Relaxed structures from a DFT study of the etch step (*O)3Si(OH) + HCOOH(g) → (*O)2Si(OCHO)(OH) + *OH (HCOOH breaking the Si-O back bond) on amorphous SiO2 with 4.1 OH per nm²

They can include metastable forms, forms that only their symmetry keeps from distorting, and reference structures, such as a clean host or a free molecule. Many lattices were held, and may come from another functional. Learned potentials proposed many of the starting structures, and made any amorphous part.

A slab (1 C, 14 H, 62 O and 29 Si atoms), relaxed in r2SCAN+rVV10 with the first 34 atoms held:
106
Lattice="12.0481 0 0 -0.1842 12.0409 0 0 0 25" pbc="T T F"
H 6.495 8.504 6
H 1.397 2.37 6.221
H 5.891 4.253 6.189
H 11.44 11.547 6.236
O 0.269 11.59 6.618
O 0.771 2.226 6.933
O 8.161 3.645 7.092
H 10.634 4.226 7.212
Si 6.606 3.958 7.436
Si 6.571 8.685 7.449
Si 0.771 0.764 7.654
O 7.192 10.182 7.744
H 2.94 4.14 7.884
Si 9.444 3.98 8.027
O 5.941 2.668 8.148
O 7.549 7.546 8.092
O 5.076 8.57 8.086
O 2.237 0.405 8.21
O 6.488 5.182 8.481
O 9.145 0.083 8.704
O 11.695 0.874 8.784
O 9.067 5.368 8.81
O 3.884 10.753 8.875
O 9.703 2.679 8.951
Si 7.654 6.183 8.968
Si 7.948 10.878 9
Si 3.326 0.06 9.346
Si 10.2 1.178 9.301
Si 4.285 9.267 9.312
O 8.806 9.659 9.647
O 2.968 8.441 9.835
O 6.863 11.426 10.101
O 5.329 9.28 10.562
O 2.308 11.819 10.685
Si 2.951 4.271 9.348
O 2.989 5.869 9.483
Si 5.347 2.515 9.648
O 4.484 1.148 9.659
O 4.313 3.698 10.01
O 1.71 3.594 10.179
O 7.341 6.437 10.537
Si 2.878 7.019 10.583
O 6.582 2.66 10.687
O 10.271 1.054 10.906
Si 9.264 9.5 11.199
O 1.461 6.775 11.336
O 10.808 9.887 11.414
O 4.176 7.032 11.568
Si 1.263 3.253 11.713
O 9.014 8.004 11.724
Si 7.145 11.504 11.71
O 11.7 3.105 11.779
O 9.02 3.144 11.912
Si 4.99 8.413 11.919
Si 10.366 2.212 12.041
Si 7.523 2.505 11.997
Si 7.682 7.113 11.963
Si 2.041 0.267 12.149
O 8.354 10.509 12.068
O 7.795 0.931 12.156
O 2.01 1.898 12.232
O 0.355 11.766 12.319
O 6.441 8.034 12.489
O 1.713 4.514 12.673
Si 11.623 10.41 12.704
O 5.924 11.178 12.726
Si 1.244 6.079 12.784
O 3.997 9.235 12.887
O 0.574 9.202 13.111
O 7.967 6.074 13.158
O 6.753 3.048 13.312
O 2.779 11.597 13.271
O 11.773 6.135 13.359
O 10.44 1.514 13.486
H 3.908 3.075 13.763
O 2.08 7.047 13.804
O 10.654 10.875 13.919
Si 3.431 10.289 13.977
O 4.336 2.341 14.21
Si 1.32 8.41 14.323
Si 6.034 11.317 14.369
Si 5.919 2.341 14.506
Si 10.65 0.326 14.564
Si 8.278 6.475 14.719
O 9.747 7.196 14.736
O 6.396 0.831 14.771
Si 11.244 6.651 14.828
O 2.373 9.476 14.92
O 4.625 10.772 14.936
O 7.218 10.416 14.986
H 7.196 8.413 15.166
H 8.036 10.917 15.214
O 7.173 7.458 15.346
O 0.18 7.857 15.338
O 11.979 0.782 15.386
O 9.333 0.155 15.497
O 8.337 5.113 15.593
H 8.883 0.953 15.846
O 6.159 3.188 15.912
H 9.226 4.852 15.872
O 11.203 5.403 15.879
H 11.968 4.833 15.985
H 0.187 0.254 16.145
O 8.158 2.372 16.592
C 7.208 3.108 16.725
H 7.093 3.787 17.577
